Computed properties of Cd3Al2Te6 (R3)

This crystal was derived from Zn3Al2Te6 (R3; itself a constructed crystal) by replacing Zn by Cd.

How was it computed?
Our DFT code relaxed the cell in r2SCAN, with our DFT code's soft PAW datasets, plane waves to 500 eV, Gaussian smearing of 0.02 eV. That geometry also served for the hybrid HSE06 (VASP). A copy was also relaxed with PBEsol (our DFT code).

Computing times, on virtual CPUs of a shared AMD EPYC server
Method | k-points | One run
r2SCAN (our DFT code) | 4×4×4 | 84 s on 1 CPU
PBEsol (our DFT code) | 4×4×4 | 52 s on 1 CPU
r2SCAN+D4 (our DFT code) | 4×4×4 | 56 s on 1 CPU
mTASK (VASP) | 4×4×4 | not given
HISS (our DFT code) | 2×2×2 | 74 s on 1 CPU
HSE06 (VASP) | 2×2×2 | not given
One run is the wall time to compute the 11-atom cell from scratch, at fixed geometry with those k-points, plus any analysis of its bands, orbitals and charges, which differs between methods.

Spin-orbit coupling is left out of the properties listed below, though the crystal holds Te.

Where are the atoms?
The crystal is trigonal (R3). Its primitive cell in extended XYZ format, in Å:
11
Lattice="3.8928 2.2475 7.2324 -3.8928 2.2475 7.2324 0 -4.495 7.2324" pbc="T T T"
Al 0 0 18.08
Al 0 0 10.795
Cd -1.516 -2.201 14.469
Cd -1.148 2.413 14.469
Cd 2.664 -0.212 14.469
Te 0 0 15.449
Te 0 0 8.138
Te 0 0 1.371
Te 2.526 -0.112 11.635
Te -1.36 -2.132 11.635
Te -1.166 2.244 11.635

What does the calculation predict?
Band gap (eV): r2SCAN gives 1.84, HSE06 gives 2.13, PBEsol gives 1.31
Formation energy (eV/atom): r2SCAN gives −0.547, PBEsol gives −0.367
Volume per atom (Å³): r2SCAN gives 34.52, PBEsol gives 33.23
Mean static permittivity: r2SCAN gives 9.9, PBEsol gives 10.9
Bulk modulus (GPa): PBEsol gives 28
Harmonic-mean electron mass (m_e): r2SCAN gives 0.174, PBEsol gives 0.139

In r2SCAN the gap is direct; the valence edge is mainly Te p. mTASK in the program VASP disagrees on the band gap, giving 2.87 eV.

What is known of its stability?
At 0 K, r2SCAN finds no imaginary vibration at the zone centre.